Relaxed structures from a DFT study of As on Si's site next to C on Si's site in Si (Fd-3m)

They can include metastable forms and reference structures, such as a clean host or a free molecule. Learned potentials proposed many of the starting structures, and made any amorphous part.

A periodic cell (AsCSi254, charge +1), relaxed in DD-r2SCAN (8.5% exact exchange):
256
Lattice="-10.8755 10.8755 10.8755 10.8755 -10.8755 10.8755 10.8755 10.8755 -10.8755" pbc="T T T"
Si 9.515 9.517 -9.515
Si 10.873 8.155 -8.156
Si 8.156 10.876 -8.154
Si 9.519 6.797 -6.79
Si 6.807 9.515 -6.785
Si 5.437 5.435 -5.437
Si 10.879 5.441 -5.428
Si 8.173 8.157 -5.418
Si 13.592 8.155 -5.438
Si 5.438 10.876 -5.437
Si 9.519 4.081 -4.073
Si 6.801 6.795 -4.074
Si 12.24 6.803 -4.065
Si 4.078 9.515 -4.078
Si 6.796 12.239 -4.081
Si 14.953 4.106 -4.047
Si 9.543 9.516 -4.047
Si 5.438 2.718 -2.718
Si 10.879 2.727 -2.713
Si 16.314 2.718 -2.718
Si 8.164 5.442 -2.713
Si 13.597 5.483 -2.67
Si 5.437 8.154 -2.719
Si 10.921 8.16 -2.67
Si 2.719 10.876 -2.718
Si 8.156 10.877 -2.718
Si 5.436 13.612 -2.736
Si 4.077 1.359 -1.359
Si 9.518 1.363 -1.359
Si 14.953 1.359 -1.359
Si 6.8 4.081 -1.359
Si 12.24 4.089 -1.35
Si 17.673 4.075 -1.36
Si 4.077 6.785 -1.369
Si 9.526 6.803 -1.35
Si 1.362 9.513 -1.359
Si 6.796 9.516 -1.359
Si 4.079 12.245 -1.369
Si 9.512 12.236 -1.36
Si 1.358 14.951 -1.358
Si -0.001 0 0
Si 5.441 0.004 0.001
Si 10.874 0 0
Si 2.716 2.719 0
Si 8.174 2.737 0.002
Si 13.596 2.72 0.003
Si 5.438 5.437 0
Si 10.922 5.484 0.006
Si 2.721 8.15 -0.003
Si 8.157 8.158 0.003
Si 0.005 10.872 0.004
Si 5.436 10.879 -0.004
Si 2.719 13.594 0
Si 2.713 19.027 0.001
Si 4.077 -1.36 1.359
Si 9.515 -1.361 1.359
Si 14.953 -1.359 1.36
Si 1.347 1.37 1.36
Si 6.806 1.369 1.358
Si 12.234 1.359 1.361
Si 17.672 1.359 1.36
Si 4.077 4.078 1.359
Si 9.544 4.107 1.361
Si 14.951 4.082 1.362
Si 1.359 6.796 1.359
Si 6.796 6.797 1.361
Si 12.299 6.861 1.377
Si -1.357 9.515 1.361
Si 4.078 9.515 1.36
Si 9.52 9.514 1.362
Si 1.362 12.235 1.363
Si 6.796 12.235 1.36
Si 4.078 14.954 1.361
Si 1.349 17.663 1.361
Si 10.873 -2.72 2.721
Si 16.316 -2.716 2.726
Si 2.712 0.003 2.717
Si 8.156 0 2.718
Si 13.589 -0.001 2.724
Si -0.02 2.736 2.719
Si 5.437 2.719 2.718
Si 10.876 2.72 2.72
Si 16.31 2.72 2.717
Si 2.717 5.436 2.721
Si 8.157 5.438 2.72
Si 13.589 5.438 2.724
Si 0 8.155 2.721
Si 5.436 8.152 2.724
Si 10.875 8.152 2.724
Si -2.718 10.857 2.734
Si 2.721 10.879 2.726
Si 8.157 10.873 2.717
Si 0 13.592 2.722
Si 5.437 13.595 2.722
Si -2.722 16.313 2.722
Si 2.717 16.311 2.72
Si 4.078 -4.08 4.079
Si 14.954 -4.078 4.08
Si 1.358 -1.359 4.079
Si 6.797 -1.362 4.075
Si 12.225 -1.361 4.088
Si -1.364 1.364 4.081
Si 4.075 1.36 4.076
Si 9.513 1.358 4.08
Si 14.952 1.359 4.079
Si 1.352 4.081 4.079
Si 6.796 4.076 4.08
Si 12.231 4.076 4.082
Si -1.374 6.803 4.073
Si 4.077 6.788 4.088
Si 9.513 6.794 4.082
Si 1.359 9.517 4.08
Si 6.796 9.515 4.079
Si -1.361 12.24 4.083
Si 4.077 12.245 4.09
Si -4.074 14.952 4.083
Si 1.358 14.957 4.085
Si 5.437 -5.438 5.441
Si 8.154 -2.722 5.438
Si 13.592 -2.72 5.44
Si -0.001 -0.001 5.441
Si 5.434 -0.004 5.433
Si -2.725 2.727 5.434
Si 2.715 2.716 5.438
Si 8.156 2.718 5.44
Si 13.593 2.72 5.437
Si -0.01 5.441 5.434
Si 10.873 5.436 5.44
Si -2.768 8.16 5.392
Si 2.717 8.155 5.44
Si 8.157 8.156 5.437
Si 13.589 8.152 5.438
Si -5.437 10.877 5.44
Si -0.004 10.875 5.439
Si 5.438 10.876 5.439
Si -2.718 13.596 5.445
Si 10.859 0.001 5.454
Si 5.438 5.422 5.454
Si 2.719 13.612 5.457
Si 6.801 -4.083 6.799
Si 12.234 -4.085 6.794
Si 4.077 -1.36 6.795
Si 9.493 -1.368 6.82
Si 1.355 1.364 6.799
Si 6.791 1.354 6.794
Si 12.233 1.358 6.8
Si -1.365 4.081 6.794
Si 4.069 4.056 6.82
Si 9.513 4.076 6.8
Si 14.952 4.107 6.769
Si -4.088 6.803 6.787
Si 1.352 6.797 6.794
Si 6.796 6.796 6.8
Si 12.231 6.794 6.8
Si -1.391 9.516 6.77
Si 4.077 9.517 6.798
Si 9.544 9.515 6.769
Si -4.078 12.236 6.801
Si 1.357 12.24 6.801
Si 6.801 12.234 6.795
Si 13.594 -5.457 8.14
Si -2.725 5.442 8.149
Si -0.02 8.157 8.14
Si 8.174 10.874 8.139
Si 8.157 -5.445 8.156
Si 5.419 -2.734 8.156
Si 10.875 -2.722 8.159
Si 2.703 -0.018 8.156
Si 8.126 0.014 8.187
Si -0.008 2.72 8.156
Si 5.452 2.688 8.187
Si 10.873 2.718 8.157
Si 2.715 5.438 8.159
Si 8.156 5.436 8.157
Si 13.593 5.438 8.156
Si -5.441 8.158 8.156
Si 5.437 8.158 8.157
Si 10.876 8.156 8.156
Si -8.155 10.873 8.156
Si -2.72 10.877 8.157
Si 2.716 10.876 8.157
Si 12.232 -6.801 9.512
Si 9.514 -4.083 9.512
Si 6.779 -1.409 9.534
Si 4.028 1.342 9.534
Si 9.519 1.354 9.522
Si -4.079 4.081 9.512
Si 1.355 4.077 9.512
Si 6.791 4.082 9.522
Si -6.799 6.797 9.517
Si -1.364 6.795 9.512
Si 4.075 6.8 9.516
Si 9.513 6.796 9.517
Si -9.517 9.515 9.517
Si -4.079 9.516 9.517
Si 1.347 9.515 9.506
Si 6.806 9.518 9.507
Si 4.08 -4.015 9.596
Si 1.422 -1.357 9.596
Si 8.155 -8.157 10.875
Si 5.439 -5.439 10.874
Si 10.872 -5.438 10.877
Si 8.157 -2.734 10.894
Si -0.002 0.002 10.874
Si -2.72 2.718 10.875
Si 2.704 2.72 10.894
Si 8.126 2.688 10.861
Si -5.438 5.437 10.875
Si -0.001 5.435 10.876
Si 5.434 5.443 10.879
Si 10.859 5.422 10.875
Si -2.719 8.154 10.876
Si 2.712 8.159 10.873
Si 8.156 8.158 10.876
Si 5.441 10.874 10.872
As 5.278 -0.159 11.035
Si 2.898 -2.539 11.069
Si 9.484 -6.769 12.235
Si 6.717 -4.015 12.233
Si 1.422 1.279 12.233
Si -1.332 4.047 12.235
Si 4.077 4.081 12.236
Si 9.493 4.056 12.243
Si -4.069 6.785 12.236
Si 1.358 6.797 12.235
Si 6.797 6.8 12.238
C 4.045 -1.392 12.268
Si 6.779 1.342 12.285
Si 5.244 -2.539 13.415
Si 2.898 -0.194 13.415
Si 8.108 -5.392 13.591
Si 0.045 2.671 13.591
Si 5.419 2.72 13.609
Si -2.702 5.419 13.594
Si 2.716 5.438 13.597
Si -5.435 8.15 13.592
Si 6.788 -6.787 14.948
Si 4.06 -4.014 14.89
Si 1.423 -1.377 14.89
Si 6.717 -1.357 14.891
Si 4.08 1.279 14.891
Si -1.35 1.351 14.948
Si 1.364 4.065 14.949
Si -4.074 4.075 14.956
Si -1.357 6.791 14.955
Si 5.431 -5.391 16.267
Si 0.046 -0.006 16.267
Si -2.712 2.713 16.31
Si 2.722 2.671 16.268
Si 0.003 5.428 16.31
Si 4.078 4.047 17.645
Si 4.076 -1.361 17.669
Si 1.365 1.351 17.663
Si -1.357 4.073 17.67
Si 0.004 2.713 19.025
Si -1.357 1.359 20.388

A periodic cell (AsCSi254, net moment 1 μB), relaxed in DD-r2SCAN (8.5% exact exchange):
256
Lattice="-10.8755 10.8755 10.8755 10.8755 -10.8755 10.8755 10.8755 10.8755 -10.8755" pbc="T T T"
Si 8.158 10.874 -8.154
Si 14.949 6.799 -6.8
Si 6.811 9.513 -6.783
Si 12.233 9.514 -6.796
Si 10.878 5.442 -5.429
Si 8.18 8.157 -5.415
Si 5.444 10.877 -5.435
Si 4.08 4.089 -4.068
Si 9.516 4.079 -4.077
Si 14.954 4.082 -4.075
Si 6.805 6.795 -4.075
Si 12.241 6.803 -4.066
Si 4.082 9.518 -4.078
Si 6.804 12.238 -4.076
Si 9.554 9.514 -4.041
Si 10.878 2.727 -2.714
Si 2.72 5.446 -2.711
Si 8.17 5.444 -2.712
Si 13.601 5.446 -2.711
Si 5.442 8.157 -2.719
Si 10.938 8.169 -2.655
Si 2.72 10.878 -2.72
Si 8.169 10.878 -2.71
Si 5.436 13.617 -2.742
Si 4.082 1.359 -1.36
Si 14.949 1.357 -1.358
Si 20.39 1.354 -1.353
Si 1.364 4.079 -1.353
Si 6.805 4.081 -1.361
Si 12.241 4.091 -1.354
Si 17.682 4.06 -1.369
Si 4.082 6.803 -1.354
Si 1.361 9.52 -1.358
Si 6.802 9.517 -1.359
Si 4.081 12.249 -1.373
Si 1.359 20.387 -1.36
Si 9.535 6.807 -1.35
Si 5.445 0.005 0
Si 16.309 -0.001 0.004
Si 2.723 2.717 0.002
Si 8.18 2.741 0.001
Si 13.595 2.721 0.002
Si 19.034 2.712 0.004
Si 0.007 5.435 0.004
Si 5.442 5.438 0
Si 10.938 5.501 0.013
Si 2.72 8.16 0.004
Si 8.164 8.16 0.004
Si -0.003 10.875 0.002
Si 5.437 10.88 -0.008
Si 2.717 13.597 -0.006
Si 2.714 19.024 0
Si 0.002 21.746 0.002
Si 4.075 -1.357 1.357
Si 14.951 -1.362 1.362
Si 1.358 1.36 1.36
Si 6.811 1.373 1.357
Si 12.233 1.36 1.358
Si 17.671 1.357 1.364
Si 4.082 4.079 1.361
Si 9.554 4.115 1.357
Si 14.959 4.082 1.354
Si 1.361 6.799 1.364
Si 6.802 6.798 1.361
Si 12.344 6.886 1.359
Si 4.08 9.518 1.362
Si 9.525 9.52 1.363
Si 1.358 12.236 1.358
Si 6.797 12.235 1.355
Si 4.076 14.954 1.356
Si 1.345 17.659 1.357
Si -1.36 20.388 1.361
Si 5.433 -2.715 2.718
Si 16.321 -2.719 2.724
Si 2.717 0.001 2.72
Si 8.158 0.003 2.717
Si 13.593 0.001 2.72
Si -0.003 2.721 2.721
Si 5.444 2.722 2.721
Si 10.877 2.723 2.719
Si 16.311 2.721 2.718
Si 2.72 5.436 2.722
Si 8.169 5.446 2.721
Si 13.596 5.44 2.717
Si 5.437 8.149 2.724
Si -0.003 8.158 2.718
Si 10.905 8.178 2.716
Si 2.718 10.877 2.72
Si 8.155 10.875 2.719
Si -0.005 13.593 2.719
Si 5.436 13.592 2.714
Si 2.716 16.312 2.717
Si -0.003 19.026 2.721
Si 9.515 -4.072 4.073
Si 14.958 -4.079 4.078
Si 6.795 -1.355 4.076
Si 12.234 -1.359 4.079
Si -1.362 1.361 4.081
Si 4.08 1.361 4.079
Si 9.514 1.362 4.08
Si 14.955 1.36 4.08
Si 1.357 4.08 4.081
Si 6.804 4.081 4.082
Si 12.237 4.08 4.076
Si -1.372 6.803 4.072
Si 4.081 6.783 4.092
Si 9.535 6.809 4.074
Si 1.358 9.514 4.08
Si 6.797 9.512 4.078
Si -1.362 12.232 4.076
Si 4.077 12.236 4.079
Si 9.495 12.244 4.088
Si 1.356 14.956 4.08
Si 6.791 14.955 4.073
Si -1.362 17.665 4.082
Si 10.869 -5.424 5.444
Si 2.719 -2.717 5.44
Si 8.159 -2.715 5.431
Si 13.599 -2.717 5.436
Si 0.001 0 5.442
Si 5.436 -0.001 5.44
Si 10.873 0.001 5.44
Si -2.724 2.727 5.435
Si 2.718 2.717 5.442
Si 8.151 2.716 5.446
Si 13.594 2.723 5.436
Si -0.009 5.442 5.435
Si 10.877 5.438 5.436
Si -2.783 8.169 5.375
Si 2.717 8.15 5.441
Si 8.16 8.153 5.437
Si -0.005 10.876 5.436
Si 5.436 10.871 5.436
Si -2.719 13.593 5.436
Si 2.717 13.596 5.44
Si 8.142 13.601 5.444
Si -5.435 16.31 5.437
Si 5.434 16.311 5.431
Si 5.436 5.414 5.46
Si 9.516 -6.797 6.797
Si 6.807 -4.088 6.779
Si 12.24 -4.072 6.798
Si 4.083 -1.365 6.801
Si 9.512 -1.36 6.801
Si 1.361 1.357 6.799
Si 6.791 1.353 6.81
Si 12.233 1.362 6.799
Si 4.08 4.04 6.834
Si -1.361 4.079 6.797
Si 9.515 4.078 6.798
Si 14.956 4.115 6.759
Si -4.088 6.807 6.778
Si 1.356 6.789 6.8
Si 6.799 6.789 6.8
Si 12.239 6.809 6.778
Si -1.397 9.514 6.759
Si 4.076 9.512 6.798
Si 9.505 9.514 6.808
Si -4.091 12.23 6.778
Si 1.356 12.237 6.799
Si 6.791 12.229 6.798
Si 5.456 -2.737 8.139
Si -2.726 5.444 8.143
Si 13.592 5.446 8.144
Si -5.442 8.16 8.149
Si -0.023 8.157 8.133
Si -2.728 10.878 8.144
Si 10.869 -8.15 8.171
Si 8.16 -5.441 8.153
Si 10.882 -2.715 8.154
Si 2.721 -0.002 8.16
Si 8.148 -0.007 8.165
Si 0.001 2.717 8.157
Si 5.425 2.656 8.22
Si 10.867 2.716 8.162
Si 2.716 5.425 8.165
Si 8.15 5.424 8.163
Si 5.437 8.152 8.157
Si 10.876 8.153 8.153
Si -8.157 10.875 8.158
Si 2.716 10.874 8.155
Si 8.148 10.874 8.165
Si -5.435 13.594 8.153
Si 5.434 13.587 8.154
Si 4.107 -4.079 9.516
Si 9.534 -4.088 9.506
Si 6.797 -1.388 9.516
Si -1.34 1.355 9.528
Si 9.503 1.353 9.522
Si -4.077 4.081 9.508
Si 1.364 4.059 9.528
Si 6.787 4.058 9.526
Si 12.231 4.081 9.508
Si -6.799 6.798 9.511
Si -1.363 6.795 9.508
Si 4.077 6.791 9.517
Si 9.513 6.789 9.514
Si -4.079 9.517 9.511
Si 1.345 9.513 9.502
Si 6.791 9.512 9.522
Si -1.362 12.238 9.508
Si 1.469 -1.36 9.605
Si 4.079 1.25 9.605
Si 5.456 -5.456 10.857
Si 8.174 -2.737 10.857
Si 0.03 -0.003 10.897
Si -2.716 2.718 10.872
Si 2.721 2.689 10.897
Si 8.093 2.656 10.888
Si -5.438 5.438 10.871
Si 0 5.434 10.872
Si 5.434 5.43 10.879
Si 10.853 5.414 10.877
Si -2.719 8.157 10.871
Si 2.714 8.157 10.868
Si 8.156 8.152 10.876
Si -0.003 10.877 10.869
Si 2.996 -2.604 10.99
Si 5.323 -0.277 10.99
C 4.41 -1.692 11.903
Si 9.512 -6.794 12.234
Si 6.797 -4.079 12.206
Si 9.512 -1.365 12.23
Si 6.708 1.249 12.234
Si 9.479 4.04 12.233
Si -1.37 4.089 12.233
Si 4.074 4.069 12.239
Si -4.084 6.803 12.231
Si 1.359 6.797 12.231
Si 6.796 6.792 12.236
Si -1.36 9.518 12.231
Si 1.33 1.388 12.283
Si 5.323 -2.604 13.317
Si 8.148 -5.43 13.588
As 2.763 -0.044 13.55
Si 8.153 -0.002 13.592
Si -0.026 2.744 13.621
Si 5.416 2.689 13.592
Si -2.727 5.446 13.593
Si 2.719 5.439 13.594
Si 8.148 5.425 13.597
Si 0.002 8.158 13.59
Si 4.079 -3.99 14.844
Si 6.708 -1.36 14.844
Si 6.791 -6.785 14.948
Si 6.785 4.059 14.949
Si 1.33 -1.312 14.983
Si 4.03 1.388 14.983
Si 1.35 4.099 14.963
Si 5.425 -5.375 16.25
Si 2.721 -2.698 16.283
Si -0.026 0.026 16.339
Si 5.416 -0.003 16.283
Si 2.692 2.744 16.339
Si 4.074 -1.356 17.664
Si 1.35 1.369 17.693

A periodic cell (AsCSi254, charge -1), relaxed in DD-r2SCAN (8.5% exact exchange):
256
Lattice="-10.8755 10.8755 10.8755 10.8755 -10.8755 10.8755 10.8755 10.8755 -10.8755" pbc="T T T"
Si 8.158 10.874 -8.153
Si 14.948 6.8 -6.798
Si 6.811 9.512 -6.782
Si 12.233 9.513 -6.794
Si 10.878 5.443 -5.429
Si 8.182 8.158 -5.413
Si 5.445 10.878 -5.434
Si 4.078 4.097 -4.059
Si 9.515 4.078 -4.079
Si 6.806 6.795 -4.074
Si 12.242 6.8 -4.064
Si 4.083 9.518 -4.077
Si 6.808 12.237 -4.074
Si 9.56 9.51 -4.037
Si 10.878 2.728 -2.713
Si 8.173 5.446 -2.711
Si 13.606 5.431 -2.726
Si 2.721 5.452 -2.705
Si 5.444 8.158 -2.717
Si 2.72 10.879 -2.721
Si 8.174 10.878 -2.708
Si 5.436 13.619 -2.745
Si 10.949 8.173 -2.647
Si 4.082 1.36 -1.362
Si 14.948 1.359 -1.357
Si 20.388 1.354 -1.351
Si 1.365 4.081 -1.351
Si 6.806 4.082 -1.361
Si 12.242 4.092 -1.357
Si 17.679 4.062 -1.366
Si 1.36 9.522 -1.357
Si 6.806 9.518 -1.357
Si 4.081 12.25 -1.374
Si 4.082 6.807 -1.349
Si 9.541 6.808 -1.349
Si 5.445 0.006 -0.001
Si 16.307 0 0.006
Si 2.724 2.717 0.002
Si 8.182 2.743 0.001
Si 13.595 2.726 0.002
Si 19.034 2.712 0.004
Si 0.007 5.435 0.004
Si 5.444 5.44 0.002
Si 10.949 5.509 0.016
Si 2.718 8.162 0.006
Si 8.17 8.162 0.006
Si 5.439 10.881 -0.008
Si 2.716 13.598 -0.007
Si 2.713 19.024 -0.001
Si 0.002 21.745 0.002
Si 12.359 6.907 1.348
Si 4.076 -1.358 1.356
Si 14.952 -1.363 1.361
Si 1.364 1.355 1.361
Si 6.811 1.374 1.356
Si 12.234 1.362 1.356
Si 17.67 1.359 1.365
Si -1.352 4.07 1.36
Si 4.083 4.079 1.362
Si 9.56 4.119 1.353
Si 14.96 4.089 1.353
Si 1.36 6.8 1.365
Si 6.806 6.8 1.361
Si 4.081 9.518 1.361
Si 9.532 9.522 1.365
Si 1.356 12.236 1.356
Si 6.799 12.235 1.355
Si 4.076 14.955 1.355
Si 1.344 17.658 1.356
Si -1.361 20.387 1.362
Si 5.432 -2.713 2.719
Si 16.321 -2.72 2.725
Si 2.721 -0.002 2.722
Si 8.158 0.004 2.718
Si 13.596 0.003 2.717
Si 0.006 2.713 2.721
Si 5.445 2.722 2.722
Si 10.879 2.727 2.719
Si 16.311 2.726 2.718
Si 2.72 5.436 2.723
Si 8.174 5.449 2.721
Si 13.598 5.454 2.715
Si 5.439 8.149 2.725
Si -0.008 8.159 2.718
Si 10.917 8.185 2.721
Si 2.716 10.873 2.717
Si 8.158 10.876 2.719
Si -0.008 13.591 2.719
Si 5.435 13.592 2.713
Si 2.715 16.311 2.718
Si -0.004 19.025 2.722
Si 9.513 -4.07 4.073
Si 14.958 -4.081 4.079
Si 6.794 -1.354 4.078
Si 12.239 -1.358 4.074
Si -1.36 1.36 4.084
Si 4.081 1.36 4.081
Si 9.516 1.365 4.079
Si 14.957 1.362 4.079
Si 1.358 4.078 4.084
Si 6.808 4.083 4.081
Si 12.242 4.087 4.071
Si -1.374 6.8 4.071
Si 4.081 6.782 4.093
Si 9.541 6.815 4.072
Si 1.356 9.513 4.079
Si 6.799 9.512 4.079
Si -1.369 12.227 4.071
Si 4.076 12.23 4.074
Si 9.493 12.248 4.092
Si 1.354 14.954 4.079
Si 6.789 14.957 4.073
Si -1.365 17.662 4.08
Si 10.867 -5.421 5.446
Si 2.72 -2.717 5.445
Si 8.159 -2.715 5.431
Si 13.6 -2.717 5.436
Si 0.003 0 5.446
Si 5.435 -0.001 5.445
Si 10.881 0.002 5.432
Si -2.725 2.728 5.435
Si 2.718 2.715 5.446
Si 8.151 2.716 5.447
Si 13.594 2.726 5.434
Si -0.009 5.443 5.435
Si 10.878 5.439 5.435
Si 2.716 8.149 5.441
Si -2.791 8.173 5.364
Si 8.16 8.152 5.439
Si -0.008 10.875 5.434
Si 5.435 10.87 5.436
Si -2.721 13.591 5.435
Si 2.716 13.588 5.432
Si 8.139 13.602 5.446
Si -5.434 16.309 5.439
Si 5.433 16.311 5.431
Si 5.436 5.412 5.462
Si 10.837 10.903 5.475
Si 9.514 -6.796 6.799
Si 6.804 -4.085 6.781
Si 12.24 -4.07 6.8
Si 4.084 -1.366 6.808
Si 9.524 -1.359 6.789
Si 1.366 1.352 6.806
Si 6.794 1.352 6.811
Si 12.234 1.365 6.797
Si 4.084 4.034 6.838
Si -1.359 4.078 6.798
Si 9.516 4.079 6.797
Si 14.96 4.119 6.753
Si -4.089 6.808 6.772
Si 1.357 6.786 6.802
Si 6.799 6.788 6.801
Si 12.241 6.815 6.772
Si -1.401 9.51 6.753
Si 4.076 9.511 6.798
Si 9.497 9.516 6.816
Si -4.097 12.228 6.772
Si 1.354 12.236 6.797
Si 6.789 12.229 6.8
Si 4.077 14.945 6.789
Si 5.457 -2.739 8.146
Si 8.163 -0.012 8.15
Si -2.728 5.446 8.14
Si 13.592 5.449 8.139
Si -5.444 8.162 8.143
Si -0.025 8.158 8.131
Si -2.731 10.878 8.139
Si 10.867 -8.149 8.174
Si 8.158 -5.44 8.155
Si 10.882 -2.715 8.154
Si 2.722 -0.004 8.173
Si 5.421 2.645 8.228
Si 0.003 2.716 8.159
Si 10.866 2.716 8.162
Si 2.716 5.42 8.168
Si 8.148 5.421 8.165
Si 5.436 8.15 8.159
Si 10.874 8.152 8.153
Si -8.157 10.876 8.155
Si 2.715 10.874 8.155
Si 8.142 10.873 8.171
Si -5.434 13.595 8.153
Si 5.433 13.587 8.154
Si 4.096 -4.09 9.505
Si 9.531 -4.085 9.509
Si 6.808 -1.377 9.505
Si -1.334 1.353 9.534
Si 9.502 1.352 9.519
Si -4.077 4.082 9.507
Si 1.366 4.053 9.534
Si 6.786 4.053 9.527
Si 12.232 4.083 9.505
Si -6.799 6.8 9.507
Si -1.364 6.795 9.507
Si 4.076 6.788 9.519
Si 9.512 6.788 9.514
Si -4.081 9.518 9.507
Si 1.344 9.512 9.501
Si 6.787 9.512 9.526
Si 12.234 9.512 9.514
Si -1.365 12.237 9.505
Si 1.483 -1.371 9.626
Si 4.089 1.235 9.626
Si 5.457 -5.448 10.856
Si 8.167 -2.739 10.856
Si 0.041 0.002 10.904
Si 10.868 -0.001 10.878
Si 8.085 2.645 10.892
Si -2.715 2.72 10.871
Si 2.717 2.677 10.904
Si -5.44 5.44 10.869
Si -0.001 5.433 10.871
Si 5.432 5.424 10.881
Si 10.85 5.412 10.877
Si 8.154 8.15 10.877
Si -2.721 8.158 10.869
Si 2.713 8.155 10.868
Si -0.004 10.878 10.868
Si 3.052 -2.607 10.987
Si 5.326 -0.334 10.987
C 4.499 -1.781 11.814
Si 6.808 -4.09 12.217
Si 9.505 -1.366 12.229
Si 6.687 1.235 12.224
Si 9.475 4.034 12.229
Si -1.379 4.097 12.235
Si 4.072 4.062 12.241
Si -4.089 6.807 12.231
Si 1.358 6.795 12.231
Si 6.794 6.788 12.237
Si -1.361 9.518 12.23
Si 1.318 1.4 12.306
Si 5.326 -2.607 13.261
Si 8.163 -5.445 13.582
As 2.744 -0.025 13.569
Si 8.14 -0.004 13.591
Si 5.409 2.677 13.596
Si -0.038 2.756 13.622
Si 2.718 5.436 13.595
Si 8.145 5.42 13.597
Si -2.733 5.452 13.592
Si 0.002 8.158 13.589
Si 4.089 -3.968 14.83
Si 6.687 -1.371 14.83
Si 6.794 -6.783 14.947
Si 6.779 4.053 14.947
Si 1.318 -1.288 14.995
Si 4.007 1.4 14.995
Si 1.346 4.101 14.967
Si 5.421 -5.366 16.239
Si 2.717 -2.69 16.272
Si 5.409 0.002 16.272
Si 2.691 2.756 16.351
Si 4.072 -1.354 17.657
Si 1.346 1.372 17.696
